Relaxed structures from a DFT study of one Ga atom on free-standing monolayer GaS with one S vacancy in the upper face

They can include metastable forms and reference structures, such as a clean host or a free molecule. Learned potentials proposed many of the starting structures, and made any amorphous part.

A slab (Ga33S31, net moment 1 μB), relaxed in r2SCAN+rVV10:
64
Lattice="14.3082 0 0 -7.1541 12.3913 0 0 0 19" pbc="T T F"
S 7.154 12.356 6.558
S 3.562 0.002 6.696
S 10.741 0.001 6.697
S -1.776 3.126 6.66
S 1.773 3.128 6.659
S 5.357 3.082 6.718
S 8.947 3.082 6.718
S -3.573 6.194 6.699
S -0.003 6.237 6.69
S 3.569 6.196 6.699
S 7.152 6.165 6.698
S -1.792 9.313 6.693
S 1.786 9.313 6.695
S 5.361 9.274 6.684
S 8.942 9.273 6.685
S 7.152 0.016 6.756
Ga 1.729 1.037 7.694
Ga 12.576 1.034 7.691
Ga 7.152 10.338 7.734
Ga 5.33 1.024 7.802
Ga 8.973 1.024 7.804
Ga 3.56 4.126 7.764
Ga 7.152 4.107 7.787
Ga 10.745 4.124 7.765
Ga -0.002 4.169 7.753
Ga 5.368 7.214 7.763
Ga 8.936 7.212 7.762
Ga -1.795 7.252 7.771
Ga 1.79 7.251 7.771
Ga -3.592 10.323 7.762
Ga -0.003 10.325 7.788
Ga 3.587 10.323 7.764
Ga 1.413 1.065 10.124
Ga 12.889 1.06 10.122
Ga 5.271 1.027 10.246
Ga 9.032 1.026 10.246
Ga 3.551 4.119 10.202
Ga 7.152 4.084 10.227
Ga 10.755 4.115 10.203
Ga -0.002 4.215 10.199
Ga 5.371 7.188 10.198
Ga 8.933 7.185 10.197
Ga -1.805 7.274 10.212
Ga 1.799 7.273 10.213
Ga -3.63 10.338 10.195
Ga -0.003 10.341 10.224
Ga 3.625 10.338 10.198
Ga 7.15 10.382 10.202
S 3.316 0.027 11.215
S 10.985 0.027 11.218
S 7.151 0.018 11.282
S -1.742 3.107 11.254
S 1.742 3.113 11.253
S 5.332 3.087 11.304
S 8.972 3.087 11.304
S -3.568 6.187 11.28
S 3.565 6.19 11.28
S 7.152 6.155 11.286
S -0.003 6.267 11.287
S -1.821 9.344 11.289
S 1.814 9.344 11.288
S 5.38 9.257 11.259
S 8.924 9.255 11.255
Ga 7.177 12.098 12.442

A slab (Ga33S31, net moment 1 μB), relaxed in r2SCAN+rVV10:
64
Lattice="14.3082 0 0 -7.1541 12.3913 0 0 0 19" pbc="T T F"
S -7.105 12.376 6.396
S 1.787 3.149 6.512
S 5.343 9.282 6.54
S -3.537 12.377 6.501
S 7.166 -0.001 6.604
S 5.376 3.098 6.587
S 8.955 3.08 6.614
S 12.535 3.069 6.613
S -0.022 6.196 6.581
S 3.567 6.207 6.577
S 7.154 6.179 6.596
S 10.721 6.163 6.629
S -1.807 9.283 6.574
S 1.752 9.284 6.552
S 8.939 9.267 6.557
S 3.599 12.389 6.618
Ga 1.808 1.046 7.519
Ga 5.352 1.023 7.645
Ga 12.627 0.968 7.636
Ga 3.57 4.131 7.631
Ga 1.764 7.23 7.645
Ga 5.361 7.233 7.63
Ga -3.595 10.335 7.621
Ga 3.549 10.297 7.617
Ga 7.146 10.363 7.555
Ga 8.959 1.016 7.683
Ga 0.009 4.132 7.664
Ga 7.164 4.116 7.673
Ga 10.753 4.09 7.699
Ga -1.8 7.228 7.668
Ga 8.934 7.226 7.671
Ga -0.023 10.315 7.652
Ga 13.215 0.776 10.011
Ga 1.594 1.129 9.972
Ga 3.498 10.297 10.044
Ga 6.998 10.54 10.013
Ga 5.281 1.034 10.087
Ga 8.928 1.03 10.124
Ga 10.791 4.035 10.136
Ga -0.004 4.136 10.109
Ga 3.574 4.136 10.07
Ga 7.171 4.11 10.113
Ga -1.828 7.242 10.104
Ga 1.747 7.23 10.088
Ga 5.356 7.179 10.07
Ga 8.902 7.262 10.108
Ga -0.064 10.324 10.093
Ga -3.669 10.373 10.057
S 3.678 12.368 11.043
S 3.396 0.054 11.093
S 12.616 2.922 11.118
S 5.318 9.288 11.116
S 8.796 9.41 11.097
S 1.804 3.129 11.159
S 5.354 3.098 11.159
S 8.955 3.074 11.213
S -0.037 6.21 11.178
S 3.554 6.205 11.155
S 7.137 6.189 11.181
S 10.708 6.175 11.16
S -1.882 9.325 11.154
S 1.731 9.293 11.17
S -0.056 12.389 11.166
Ga 5.684 11.656 12.604

A slab (Ga33S31, net moment 1 μB), relaxed in r2SCAN+rVV10:
64
Lattice="14.3082 0 0 -7.1541 12.3913 0 0 0 19" pbc="T T F"
Ga -0.077 2.071 6.254
S -5.346 9.266 8.04
S 5.327 9.272 8.044
S -7.106 12.387 8.007
S 3.592 0.01 8.077
S 7.178 0.012 8.146
S 1.76 3.116 8.125
S 5.376 3.095 8.109
S 8.966 3.081 8.126
S -0.012 6.193 8.119
S 3.562 6.197 8.101
S 7.159 6.18 8.096
S 10.739 6.175 8.131
S -1.794 9.298 8.101
S 1.776 9.3 8.106
S 10.779 0.001 8.157
S -1.745 3.059 8.23
Ga 7.147 10.25 9.129
Ga 1.815 1.012 9.222
Ga 5.363 1.025 9.198
Ga 8.981 1.021 9.235
Ga 7.172 4.123 9.188
Ga 10.703 4.136 9.242
Ga 3.613 4.15 9.183
Ga -1.794 7.245 9.2
Ga 1.777 7.243 9.189
Ga 5.369 7.23 9.156
Ga 8.939 7.234 9.173
Ga -3.594 10.331 9.158
Ga -0.009 10.325 9.196
Ga 3.576 10.305 9.203
Ga 12.597 0.931 9.312
Ga 0.02 4.186 9.295
Ga 5.298 1.034 11.638
Ga 3.563 4.127 11.628
Ga 7.184 4.114 11.627
Ga 5.365 7.23 11.594
Ga -1.817 7.267 11.639
Ga 1.761 7.253 11.632
Ga 8.903 7.283 11.614
Ga -0.039 10.34 11.633
Ga 3.566 10.33 11.649
Ga -3.669 10.382 11.596
Ga 6.962 10.537 11.592
Ga 13.096 0.7 11.704
Ga 9.045 1.006 11.674
Ga 1.483 1.087 11.669
Ga 10.799 4.068 11.685
Ga -0.008 4.165 11.73
S 3.41 0.051 12.649
S 8.807 9.406 12.615
S 7.144 0.017 12.681
S -1.718 2.986 12.687
S 1.801 3.147 12.746
S 5.365 3.108 12.683
S 8.968 3.084 12.721
S 3.566 6.206 12.664
S 7.148 6.193 12.674
S 10.708 6.208 12.674
S -0.029 6.257 12.735
S -1.869 9.346 12.68
S 1.752 9.312 12.704
S 5.336 9.26 12.691
S 3.741 12.38 12.676

A slab (Ga33S31, net moment 1 μB), relaxed in r2SCAN+rVV10:
64
Lattice="14.3082 0 0 -7.1541 12.3913 0 0 0 19" pbc="T T F"
Ga 7.178 10.318 6.209
S 7.18 0.006 8.15
S 1.786 3.133 8.067
S 5.382 3.1 8.125
S 8.967 3.082 8.149
S -0.013 6.201 8.128
S 3.578 6.211 8.133
S 7.159 6.181 8.136
S -1.803 9.294 8.123
S 1.785 9.299 8.133
S -7.105 12.309 8.062
S -3.534 12.388 8.062
S 12.544 3.051 8.18
S 10.728 6.172 8.169
S 5.382 9.307 8.167
S 8.914 9.291 8.165
S 3.607 12.384 8.178
Ga 1.845 1.061 9.148
Ga 5.375 1.032 9.199
Ga 8.966 1.028 9.249
Ga 0.016 4.135 9.224
Ga 3.574 4.125 9.182
Ga 7.174 4.105 9.216
Ga 10.756 4.093 9.249
Ga -1.79 7.234 9.22
Ga 1.771 7.233 9.209
Ga 5.374 7.201 9.221
Ga 8.937 7.192 9.239
Ga -0.011 10.326 9.21
Ga -3.56 10.364 9.201
Ga 12.583 0.978 9.281
Ga 3.543 10.333 9.259
Ga 7.15 10.331 9.39
Ga 5.302 1.036 11.641
Ga 1.515 1.099 11.602
Ga 3.57 4.127 11.62
Ga 1.755 7.239 11.649
Ga -0.047 10.337 11.649
Ga -3.671 10.381 11.643
Ga 13.064 0.722 11.695
Ga 9.021 1.008 11.688
Ga -0.006 4.142 11.667
Ga 7.183 4.112 11.657
Ga 10.792 4.055 11.688
Ga 5.361 7.239 11.662
Ga -1.819 7.254 11.656
Ga 8.901 7.287 11.683
Ga 3.553 10.323 11.708
Ga 6.945 10.604 11.822
S 3.411 0.065 12.647
S 7.132 0.011 12.699
S -1.704 2.966 12.682
S 1.797 3.136 12.719
S 5.362 3.103 12.7
S 8.965 3.08 12.747
S -0.034 6.221 12.727
S 3.558 6.195 12.691
S 7.144 6.188 12.724
S 10.712 6.194 12.703
S -1.869 9.337 12.701
S 1.73 9.298 12.728
S 8.826 9.404 12.705
S 3.709 12.389 12.692
S 5.298 9.25 12.791

A slab (Ga33S31, net moment 1 μB), relaxed in r2SCAN+rVV10:
64
Lattice="14.3082 0 0 -7.1541 12.3913 0 0 0 19" pbc="T T F"
Ga 5.315 11.422 6.254
S 7.178 12.343 8.015
S -3.548 12.389 8.049
S 7.174 0.004 8.136
S 1.786 3.135 8.054
S 5.38 3.099 8.102
S 8.969 3.084 8.128
S -0.011 6.202 8.109
S 3.567 6.203 8.105
S 7.162 6.185 8.112
S 10.734 6.167 8.146
S -1.795 9.296 8.105
S 1.785 9.305 8.122
S 5.332 9.304 8.122
S 8.945 9.271 8.077
S 12.544 3.053 8.161
S 3.632 12.372 8.234
Ga 1.842 1.071 9.141
Ga 5.356 1.032 9.179
Ga 8.922 1.053 9.245
Ga 0.017 4.141 9.209
Ga 3.576 4.125 9.163
Ga 7.169 4.116 9.191
Ga 10.76 4.102 9.236
Ga -1.792 7.235 9.198
Ga 1.769 7.23 9.192
Ga 5.366 7.184 9.184
Ga 8.949 7.231 9.199
Ga -3.59 10.336 9.161
Ga -0.017 10.321 9.203
Ga 7.184 10.303 9.222
Ga 12.645 1.015 9.319
Ga 3.54 10.279 9.297
Ga 5.295 1.039 11.62
Ga 1.498 1.094 11.604
Ga 3.573 4.129 11.6
Ga 7.182 4.111 11.63
Ga 1.755 7.242 11.635
Ga 5.363 7.242 11.629
Ga -1.82 7.255 11.636
Ga 8.91 7.283 11.638
Ga -0.046 10.332 11.642
Ga -3.671 10.377 11.599
Ga 13.107 0.714 11.709
Ga 9.032 1.005 11.688
Ga -0.01 4.142 11.655
Ga 10.802 4.057 11.676
Ga 3.547 10.317 11.731
Ga 6.965 10.554 11.668
S 3.406 0.061 12.619
S 7.132 0.015 12.677
S -1.702 2.972 12.682
S 1.801 3.143 12.7
S 5.364 3.105 12.68
S 8.966 3.083 12.725
S -0.033 6.224 12.708
S 3.564 6.201 12.666
S 7.146 6.19 12.684
S 10.712 6.195 12.684
S -1.874 9.339 12.682
S 1.724 9.291 12.738
S 5.334 9.259 12.746
S 8.82 9.405 12.653
S 3.719 12.388 12.685

A slab (Ga33S31, net moment 1 μB), relaxed in r2SCAN+rVV10:
64
Lattice="14.3082 0 0 -7.1541 12.3913 0 0 0 19" pbc="T T F"
S 5.335 9.231 7.137
S 8.969 9.229 7.141
S -1.773 3.068 7.196
S 1.775 3.078 7.177
S 5.358 3.054 7.199
S 8.953 3.052 7.202
S 10.745 6.146 7.178
S -0.003 6.16 7.224
S 3.562 6.152 7.173
S 7.154 6.152 7.189
S -1.796 9.265 7.22
S 1.791 9.265 7.221
S -3.569 12.348 7.187
S 3.577 12.345 7.202
S 0.004 12.356 7.196
S 7.168 12.309 7.403
Ga 5.349 7.185 8.244
Ga 8.956 7.184 8.247
Ga 1.859 1.041 8.301
Ga 5.366 0.987 8.273
Ga 8.944 0.988 8.278
Ga 12.481 1.02 8.289
Ga 0.006 4.092 8.294
Ga 3.567 4.098 8.259
Ga 7.154 4.088 8.26
Ga 10.74 4.095 8.268
Ga -1.799 7.193 8.278
Ga 1.796 7.192 8.277
Ga 7.152 10.11 8.306
Ga -3.605 10.289 8.275
Ga -0.003 10.299 8.281
Ga 3.602 10.28 8.28
Ga 5.374 0.995 10.713
Ga 8.925 0.995 10.719
Ga 1.94 1.208 10.743
Ga 12.346 1.185 10.732
Ga 0.003 4.122 10.743
Ga 3.59 4.14 10.7
Ga 7.153 4.088 10.693
Ga 10.715 4.136 10.709
Ga -1.806 7.21 10.714
Ga 1.798 7.207 10.714
Ga 5.339 7.161 10.685
Ga 8.959 7.167 10.688
Ga 7.125 10.031 10.744
Ga -3.624 10.305 10.723
Ga -0.007 10.306 10.715
Ga 3.608 10.292 10.728
Ga 7.17 12.3 11.265
S 7.151 6.15 11.749
S 5.364 3.069 11.768
S 8.941 3.068 11.776
S -0.006 6.2 11.784
S 3.571 6.167 11.799
S 10.731 6.167 11.801
S 5.302 9.146 11.842
S 8.98 9.164 11.83
S -1.807 9.282 11.772
S 1.788 9.277 11.775
S -3.553 12.373 11.822
S -0.003 12.361 11.806
S 3.548 12.365 11.829
S -1.823 3.17 11.857
S 1.83 3.195 11.863

A slab (Ga33S31, net moment 1 μB), relaxed in r2SCAN+rVV10:
64
Lattice="14.3082 0 0 -7.1541 12.3913 0 0 0 19" pbc="T T F"
S 0.976 0.582 6.335
Ga 6.774 12.166 7.731
S 5.385 3.11 8.027
S 12.475 3.144 7.964
S 1.848 3.305 7.962
S -0.017 6.226 8.001
S 3.584 6.217 8.043
S 5.297 9.209 8.045
S 8.957 9.231 7.967
S -1.775 9.269 8
S 1.772 9.286 8.046
S -3.378 12.345 7.964
S 0.019 12.388 8.042
S 3.475 12.375 8.044
S 8.929 3.09 8.079
S 7.139 6.188 8.081
S 10.715 6.187 8.063
Ga 1.848 1.077 8.511
Ga -0.032 4.16 9.049
Ga -3.573 10.287 9.048
Ga 5.425 1.055 9.119
Ga 12.392 1.1 9.063
Ga 7.144 4.124 9.146
Ga 10.725 4.127 9.129
Ga 3.627 4.175 9.121
Ga -1.791 7.23 9.108
Ga 1.773 7.218 9.109
Ga 8.936 7.223 9.131
Ga 7.142 10.18 9.061
Ga -0.019 10.32 9.108
Ga 3.546 10.309 9.129
Ga 8.902 1.029 9.16
Ga 5.341 7.194 9.164
Ga 1.423 0.83 11.105
Ga 5.317 1.043 11.535
Ga 12.652 0.959 11.492
Ga -0.045 4.125 11.477
Ga 3.562 4.087 11.536
Ga -1.8 7.225 11.548
Ga 1.769 7.212 11.55
Ga -3.609 10.294 11.476
Ga -0.026 10.32 11.549
Ga 7.151 10.457 11.49
Ga 8.947 1.022 11.595
Ga 7.126 4.113 11.59
Ga 10.733 4.086 11.569
Ga 5.356 7.235 11.599
Ga 8.906 7.25 11.57
Ga 3.568 10.322 11.562
S 3.352 0.031 12.333
S 1.702 2.895 12.335
S 12.554 3.025 12.607
S -0.015 6.164 12.612
S 3.542 6.165 12.636
S 10.717 6.187 12.614
S -1.828 9.301 12.612
S 1.771 9.286 12.623
S 5.398 9.361 12.619
S 8.895 9.358 12.609
S -0.044 12.379 12.633
S 3.658 12.388 12.613
S 5.326 3.075 12.665
S 8.934 3.087 12.66
S 7.14 6.191 12.661

A slab (Ga33S31, net moment 1 μB), relaxed in r2SCAN+rVV10:
64
Lattice="14.3082 0 0 -7.1541 12.3913 0 0 0 19" pbc="T T F"
S 5.24 9.186 6.929
S 3.423 12.34 6.934
S 7.011 12.307 6.953
S 8.928 3.101 7.123
S -1.772 3.156 7.073
S -3.578 6.195 7.113
S 7.149 6.183 7.123
S -5.307 9.278 7.067
S 1.711 9.25 7.119
S 7.045 0.002 7.175
S 5.327 3.077 7.224
S 3.522 6.101 7.176
S -0.016 6.15 7.199
S -1.836 9.304 7.198
S 3.464 0.033 7.305
S 1.759 2.984 7.307
Ga 12.363 1.014 7.962
Ga 7.058 10.194 7.961
Ga 5.326 7.206 8.149
Ga 3.541 10.305 8.077
Ga 8.902 1.012 8.15
Ga 7.15 4.129 8.217
Ga 10.739 4.132 8.179
Ga -1.811 7.217 8.228
Ga 1.767 7.204 8.232
Ga 8.947 7.236 8.178
Ga -0.033 10.321 8.232
Ga 5.299 1.031 8.324
Ga -0.004 4.087 8.295
Ga 3.541 4.075 8.325
Ga -3.619 10.345 8.292
Ga 1.53 0.882 8.355
Ga 12.41 1.098 10.402
Ga 7.154 10.201 10.398
Ga 0.36 0.206 10.469
Ga 3.606 10.343 10.531
Ga 9 1.035 10.588
Ga 7.203 4.16 10.65
Ga 10.769 4.153 10.622
Ga 5.395 7.281 10.587
Ga 8.98 7.252 10.62
Ga -1.777 7.237 10.661
Ga 1.808 7.242 10.664
Ga 0.02 10.339 10.664
Ga -3.576 10.379 10.747
Ga 5.455 1.072 10.76
Ga 0.046 4.11 10.751
Ga 3.655 4.191 10.761
S 10.802 0 11.629
S 5.401 9.357 11.629
S 7.272 0.014 11.737
S 12.521 3.045 11.698
S 8.993 3.098 11.683
S -3.565 6.204 11.727
S 0.009 6.223 11.748
S 7.178 6.242 11.681
S 3.648 6.295 11.736
S -1.764 9.292 11.746
S 1.843 9.327 11.684
S 8.895 9.323 11.695
Ga 1.952 1.135 11.839
S 5.452 3.149 11.805
S 1.902 3.407 12.071
S -3.26 12.341 12.064

A slab (Ga33S31, net moment 1 μB), relaxed in r2SCAN+rVV10:
64
Lattice="14.3082 0 0 -7.1541 12.3913 0 0 0 19" pbc="T T F"
S 7.128 12.37 6.557
S 3.54 0.015 6.695
S 10.718 0.015 6.694
S -1.8 3.141 6.657
S 1.749 3.141 6.659
S 5.334 3.096 6.715
S 8.924 3.096 6.714
S 3.546 6.209 6.697
S 7.129 6.179 6.696
S 10.712 6.209 6.696
S -0.025 6.25 6.687
S -1.814 9.327 6.692
S 1.764 9.327 6.692
S 5.339 9.288 6.683
S 8.92 9.288 6.683
S 7.129 0.03 6.753
Ga 1.705 1.049 7.691
Ga 12.552 1.05 7.69
Ga 7.129 10.352 7.733
Ga 5.308 1.038 7.8
Ga 8.95 1.038 7.799
Ga 3.536 4.139 7.762
Ga 7.129 4.12 7.784
Ga 10.721 4.139 7.761
Ga -0.026 4.183 7.751
Ga 5.345 7.227 7.761
Ga 8.913 7.227 7.761
Ga -1.817 7.265 7.769
Ga 1.767 7.265 7.769
Ga -3.614 10.337 7.761
Ga -0.025 10.339 7.786
Ga 3.564 10.337 7.76
Ga 1.39 1.072 10.122
Ga 12.866 1.077 10.121
Ga 5.248 1.04 10.243
Ga 9.009 1.041 10.243
Ga 3.527 4.13 10.201
Ga 7.128 4.098 10.224
Ga 10.73 4.131 10.199
Ga -0.025 4.229 10.196
Ga 5.348 7.2 10.196
Ga 8.91 7.201 10.196
Ga -1.827 7.287 10.21
Ga 1.777 7.287 10.21
Ga -3.652 10.352 10.195
Ga -0.025 10.355 10.222
Ga 3.603 10.352 10.194
Ga 7.131 10.398 10.202
S 3.296 0.04 11.215
S 10.964 0.041 11.214
S 1.716 3.121 11.25
S 7.129 0.032 11.279
S -1.769 3.124 11.25
S 5.309 3.1 11.302
S 8.949 3.101 11.301
S 3.541 6.202 11.278
S 7.129 6.169 11.284
S 10.717 6.202 11.277
S -0.025 6.28 11.285
S 5.358 9.27 11.254
S 8.901 9.27 11.256
S -1.842 9.357 11.286
S 1.793 9.358 11.286
Ga 7.108 12.112 12.443

A slab (Ga33S31, net moment 1 μB), relaxed in r2SCAN+rVV10:
64
Lattice="14.3082 0 0 -7.1541 12.3913 0 0 0 19" pbc="T T F"
S 4.972 9.029 6.817
S 10.683 -0.001 7.232
S 8.912 3.09 7.315
S 12.491 3.107 7.29
S 3.407 6.007 7.291
S -0.091 6.15 7.325
S 7.159 6.176 7.341
S 1.595 9.24 7.254
S -1.839 9.283 7.343
S 7.135 12.326 7.312
S -0.057 12.389 7.338
S 1.717 3.016 7.401
S 5.317 3.068 7.351
S 10.672 6.212 7.381
S -5.358 9.343 7.414
S -3.621 12.377 7.479
Ga 5.209 7.095 8.102
Ga 3.436 10.267 8.071
Ga 8.912 1.016 8.373
Ga 12.504 1.017 8.356
Ga -0.058 4.1 8.45
Ga 7.118 4.087 8.404
Ga 10.71 4.112 8.394
Ga -1.829 7.229 8.436
Ga 1.688 7.18 8.36
Ga -0.088 10.331 8.416
Ga 1.684 0.991 8.535
Ga 5.341 1.027 8.478
Ga 3.502 4.005 8.469
Ga 8.913 7.287 8.466
Ga -3.546 10.298 8.529
Ga 7.717 10.685 8.855
Ga 5.69 9.439 9.078
Ga 3.712 10.371 10.727
Ga 8.992 1.037 10.809
Ga 12.817 1.121 10.788
Ga 7.128 4.093 10.837
Ga 10.738 4.122 10.828
Ga 1.791 7.242 10.784
Ga 5.403 7.307 10.77
Ga 0.035 10.353 10.843
Ga 5.321 1.018 10.915
Ga 3.53 4.043 10.899
Ga 0.003 4.153 10.899
Ga -1.766 7.253 10.878
Ga 8.968 7.285 10.9
Ga 1.31 0.879 10.992
Ga -3.504 10.313 10.981
Ga 7.592 10.775 11.361
S 10.899 0.024 11.747
S 3.617 6.245 11.804
S 7.121 6.213 11.836
S 1.924 9.338 11.782
S 3.493 0.015 11.937
S 7.204 0.01 11.923
S -1.801 3.136 11.945
S 8.943 3.094 11.899
S -3.564 6.182 11.914
S 0.042 6.241 11.932
S 5.552 9.446 11.899
S 1.725 3.07 11.996
S 5.359 3.098 11.975
S -1.668 9.291 11.997
S -5.172 9.211 12.183

A slab (Ga33S31, net moment 1 μB), relaxed in r2SCAN+rVV10:
64
Lattice="14.3082 0 0 -7.1541 12.3913 0 0 0 19" pbc="T T F"
S 12.459 3.185 6.93
S 5.279 9.285 7.044
S 3.462 12.349 6.96
S -0.061 12.371 7.035
S 14.243 0.075 7.05
S 1.775 3.068 7.091
S 5.35 3.12 7.091
S 8.899 3.124 7.08
S -0.045 6.166 7.095
S 3.544 6.175 7.11
S 1.716 9.246 7.059
S -1.856 9.272 7.128
S 10.65 6.243 7.183
S 7.146 6.254 7.158
S 8.884 9.355 7.221
S -3.597 12.359 7.152
Ga 12.346 1.13 8.02
Ga 5.362 1.048 8.146
Ga 8.887 1.023 8.092
Ga -0.057 4.077 8.12
Ga 10.716 4.124 8.149
Ga -0.04 10.315 8.134
Ga 3.492 10.327 8.124
Ga 7.024 10.405 8.139
Ga 1.737 1.009 8.168
Ga 3.546 4.109 8.179
Ga 7.132 4.163 8.178
Ga -1.81 7.208 8.199
Ga 1.739 7.2 8.163
Ga 5.312 7.253 8.175
Ga 8.894 7.299 8.288
Ga -3.592 10.323 8.272
Ga 12.306 0.814 10.421
Ga 6.162 10.956 10.35
Ga 8.867 1.04 10.531
Ga 1.947 0.9 10.628
Ga 5.475 1.069 10.572
Ga -0.031 3.956 10.564
Ga 10.771 4.024 10.591
Ga 3.562 4.07 10.617
Ga 7.153 4.196 10.616
Ga -1.769 7.139 10.63
Ga 1.738 7.137 10.6
Ga 5.308 7.264 10.609
Ga 0.005 10.296 10.572
Ga 3.371 10.293 10.588
Ga 8.94 7.283 10.737
Ga -3.381 10.274 10.717
Ga -6.135 11.12 11.509
S 12.535 2.85 11.62
S 8.92 3.092 11.641
S 3.809 0.009 11.73
S 1.776 2.963 11.677
S 5.394 3.112 11.682
S -0.014 6.026 11.661
S 3.543 6.142 11.673
S 10.744 6.105 11.684
S 7.109 6.26 11.724
S -1.653 9.196 11.734
S 1.691 9.196 11.691
S 5.17 9.31 11.68
S 0.013 12.357 11.663
S 3.377 12.371 11.661
S -4.997 9.228 12.07

A slab (Ga33S31, net moment 1 μB), relaxed in r2SCAN+rVV10:
64
Lattice="14.3082 0 0 -7.1541 12.3913 0 0 0 19" pbc="T T F"
S 12.502 3.108 7.141
S 3.534 12.351 7.137
S 1.782 3.086 7.181
S 5.35 3.07 7.197
S 8.931 3.075 7.188
S -0.003 6.16 7.219
S 3.575 6.175 7.194
S 7.145 6.185 7.202
S 10.719 6.188 7.179
S -1.796 9.265 7.222
S 1.79 9.265 7.221
S 5.352 9.275 7.205
S 8.949 9.279 7.199
S -3.573 12.346 7.171
S -0.018 12.355 7.171
S 14.274 0.014 7.401
Ga 8.923 0.996 8.243
Ga 10.725 4.12 8.247
Ga 5.359 0.995 8.256
Ga 1.866 1.051 8.302
Ga 12.36 1.093 8.304
Ga -0.019 4.08 8.273
Ga 3.564 4.111 8.269
Ga 7.143 4.108 8.258
Ga -1.799 7.192 8.277
Ga 1.789 7.195 8.28
Ga 5.353 7.208 8.278
Ga 8.941 7.21 8.27
Ga -3.581 10.309 8.292
Ga -0.003 10.306 8.276
Ga 3.573 10.326 8.281
Ga 7.149 10.264 8.287
Ga 2.043 1.031 10.744
Ga 5.406 0.994 10.697
Ga 8.896 0.998 10.684
Ga 12.269 1.099 10.742
Ga -0.015 4.053 10.721
Ga 3.574 4.112 10.71
Ga 7.143 4.107 10.692
Ga 10.713 4.128 10.688
Ga -1.789 7.177 10.712
Ga 1.791 7.186 10.714
Ga 5.348 7.185 10.719
Ga 8.963 7.169 10.71
Ga 7.213 10.05 10.729
Ga -3.559 10.292 10.742
Ga 0.009 10.3 10.713
Ga 3.584 10.324 10.73
Ga 14.269 0.02 11.257
S 8.926 3.073 11.748
S 1.812 3.085 11.822
S 5.365 3.066 11.765
S 12.453 3.142 11.827
S 0.004 6.139 11.77
S 3.574 6.163 11.805
S 7.152 6.165 11.776
S 10.731 6.164 11.8
S -1.765 9.241 11.783
S 5.349 9.235 11.831
S 1.796 9.254 11.775
S -0.003 12.356 11.797
S 3.438 12.362 11.844
S -5.3 9.189 11.855
S -3.443 12.335 11.863

A slab (Ga33S31, net moment 1 μB), relaxed in r2SCAN+rVV10:
64
Lattice="14.3082 0 0 -7.1541 12.3913 0 0 0 19" pbc="T T F"
S 7.151 12.329 6.554
S -1.778 3.099 6.66
S 1.771 3.1 6.658
S 5.356 3.055 6.715
S 8.945 3.055 6.714
S 7.15 6.139 6.695
S -0.004 6.208 6.686
S 3.567 6.168 6.696
S 10.734 6.167 6.696
S 5.36 9.247 6.681
S 8.94 9.247 6.682
S -1.793 9.285 6.69
S 1.784 9.285 6.691
S -3.593 12.366 6.694
S 3.585 12.365 6.694
S -0.004 12.38 6.753
Ga 1.726 1.008 7.69
Ga 12.575 1.005 7.688
Ga 7.15 10.311 7.731
Ga 5.33 0.997 7.8
Ga 8.971 0.997 7.8
Ga -0.003 4.141 7.751
Ga 3.559 4.099 7.762
Ga 7.151 4.08 7.784
Ga 10.742 4.098 7.762
Ga -1.796 7.224 7.768
Ga 1.788 7.223 7.768
Ga 5.366 7.187 7.76
Ga 8.935 7.186 7.76
Ga -3.593 10.296 7.759
Ga -0.005 10.298 7.785
Ga 3.585 10.295 7.76
Ga 1.415 1.035 10.123
Ga 12.887 1.025 10.12
Ga 5.272 1 10.243
Ga 9.031 0.999 10.243
Ga 3.551 4.092 10.199
Ga 7.152 4.058 10.224
Ga 10.753 4.088 10.2
Ga -0.003 4.186 10.196
Ga -1.806 7.245 10.21
Ga 1.797 7.245 10.21
Ga 5.37 7.162 10.195
Ga 8.932 7.159 10.195
Ga -3.631 10.31 10.193
Ga -0.005 10.314 10.221
Ga 3.622 10.31 10.194
Ga 7.147 10.362 10.199
S 3.318 -0.001 11.214
S -1.744 3.076 11.248
S 1.742 3.084 11.25
S 3.827 12.39 11.214
S 5.332 3.06 11.301
S 8.971 3.059 11.301
S 7.151 6.129 11.284
S -0.004 6.237 11.284
S 3.563 6.163 11.277
S 10.739 6.16 11.277
S 5.379 9.23 11.253
S 8.92 9.231 11.25
S -1.822 9.315 11.286
S 1.812 9.315 11.285
S -0.004 12.381 11.279
Ga 7.18 12.07 12.446

A slab (Ga33S31, net moment 1 μB), relaxed in r2SCAN+rVV10:
64
Lattice="14.3082 0 0 -7.1541 12.3913 0 0 0 19" pbc="T T F"
S -5.339 9.265 7.135
S 5.332 9.261 7.139
S -1.783 3.113 7.173
S 1.766 3.098 7.203
S 5.348 3.084 7.204
S 8.942 3.088 7.199
S -3.568 6.187 7.172
S -0.003 6.191 7.224
S 3.558 6.177 7.181
S 7.148 6.186 7.191
S -1.796 9.297 7.223
S 1.789 9.297 7.221
S -3.586 12.377 7.207
S -0.013 12.389 7.195
S 3.558 12.381 7.181
S 7.126 12.344 7.404
Ga 5.345 7.218 8.249
Ga 8.953 7.219 8.244
Ga 1.812 1.047 8.29
Ga 5.357 1.021 8.28
Ga 8.934 1.02 8.271
Ga 12.431 1.081 8.305
Ga -0.015 4.124 8.296
Ga 3.562 4.127 8.273
Ga 7.147 4.121 8.26
Ga 10.735 4.133 8.258
Ga -1.801 7.224 8.278
Ga 1.793 7.225 8.279
Ga 7.15 10.144 8.3
Ga -3.607 10.311 8.283
Ga -0.003 10.332 8.282
Ga 3.598 10.324 8.274
Ga 5.381 1.028 10.721
Ga 8.928 1.029 10.711
Ga 1.969 1.209 10.733
Ga 12.36 1.243 10.747
Ga 7.148 4.122 10.693
Ga -0.012 4.151 10.745
Ga 3.587 4.168 10.713
Ga 10.712 4.175 10.699
Ga -1.801 7.237 10.715
Ga 1.801 7.242 10.714
Ga 5.345 7.205 10.689
Ga 8.965 7.195 10.685
Ga 7.193 10.065 10.736
Ga -3.609 10.321 10.731
Ga 0.004 10.339 10.715
Ga 3.62 10.342 10.721
Ga 7.123 12.337 11.254
S 7.152 6.184 11.748
S 3.607 0.002 11.834
S 7.153 0.003 11.807
S 10.697 0.016 11.822
S 5.362 3.1 11.779
S 8.938 3.103 11.767
S -3.577 6.201 11.799
S 0.002 6.23 11.785
S 3.573 6.201 11.803
S 5.332 9.207 11.826
S 9.005 9.178 11.844
S -1.789 9.308 11.777
S 1.805 9.314 11.771
S -1.841 3.232 11.865
S 1.815 3.194 11.858
